Relaxed structures: Pa-3 SrN2O6(100) on I4/m XeIF7(001)

1 cell of SrN2O6(100) on 1 of XeIF7(001), with [001] along [100]; the film is strained by −3.5% and −3.5% in the plane and +6.4% along its normal. The learned potential PET-MAD placed the film on the substrate, for up to three pairs of terminations. DFT then relaxed up to 6 Å on each side of the interface, with the rest of the substrate held and the rest of the film rigid, and the same atoms of each slab alone.

The strained slab of Pa-3 SrN2O6(100) alone (20 N, 60 O and 10 Sr atoms), relaxed in r2SCAN+rVV10:
90
Lattice="7.4152 0 0 0 7.4152 0 0 0 33.6" pbc="T T F"
O 2.804 4.934 6.768
O 6.519 5.118 6.777
O 4.051 6.701 7.021
O 0.334 3.345 7.053
N 7.359 4.464 7.406
N 3.652 5.587 7.387
O 0.423 4.975 8.49
O 4.135 5.091 8.477
Sr 2.341 3.22 8.749
Sr 6.049 6.855 8.728
O 0.924 0.932 8.778
O 4.613 1.723 8.759
N 1.286 0.531 9.918
N 4.998 2.133 9.889
O 5.99 1.605 10.432
O 2.267 1.067 10.478
O 4.379 3.047 10.463
O 0.654 7.038 10.486
O 2.242 4.806 10.918
O 5.951 5.252 10.88
O 4.395 6.762 10.922
O 0.681 3.306 10.967
N 4.974 5.786 11.438
N 1.243 4.302 11.467
O 0.793 4.8 12.532
O 4.56 5.334 12.538
Sr 6.065 3.18 12.715
Sr 2.367 6.88 12.716
O 3.938 1.662 12.849
O 0.064 1.029 12.864
N 7.201 0.522 13.991
N 3.501 2.015 13.99
O 3.941 3.044 14.518
O 0.54 7.098 14.523
O 6.164 0.858 14.592
O 2.618 1.355 14.58
O 6.136 4.556 14.924
O 0.57 3.408 14.983
O 2.613 5.089 14.951
O 3.969 6.771 14.986
N 7.191 4.229 15.503
N 3.507 5.755 15.522
O 0.058 4.739 16.626
O 3.931 5.388 16.657
Sr 2.367 3.19 16.803
Sr 6.072 6.898 16.799
O 0.791 0.985 16.94
O 4.67 1.64 16.956
N 1.23 0.633 18.079
N 4.953 2.145 18.081
O 4.19 2.98 18.611
O 0.789 7.02 18.614
O 2.117 1.302 18.653
O 5.997 1.809 18.674
O 5.995 5.518 19.006
O 0.768 3.308 19.063
O 2.117 4.978 19.053
O 4.192 6.683 19.082
N 1.216 4.325 19.618
N 4.956 5.849 19.609
O 4.68 5.345 20.737
O 0.787 4.689 20.753
Sr 6.065 3.18 20.89
Sr 2.367 6.88 20.891
O 0.064 1.029 21.039
O 3.938 1.662 21.025
N 7.113 0.569 22.149
N 3.473 2.106 22.105
O 2.479 1.564 22.616
O 4.017 3.089 22.643
O 0.296 7.015 22.637
O 6.161 1.096 22.749
O 0.331 3.32 23.176
O 6.143 4.761 23.226
O 2.439 5.316 23.166
O 4.045 6.753 23.164
N 3.413 5.851 23.737
N 7.131 4.231 23.763
Sr 2.376 3.128 24.861
O 0.099 4.624 24.898
O 3.758 5.458 24.878
Sr 6.092 6.923 24.901
O 0.667 1.168 25.125
O 4.305 1.416 25.149
N 4.792 1.933 26.226
N 1.077 0.748 26.273
O 4.396 3.05 26.577
O 0.667 7.071 26.678
O 5.635 1.283 26.848
O 1.878 1.453 26.899
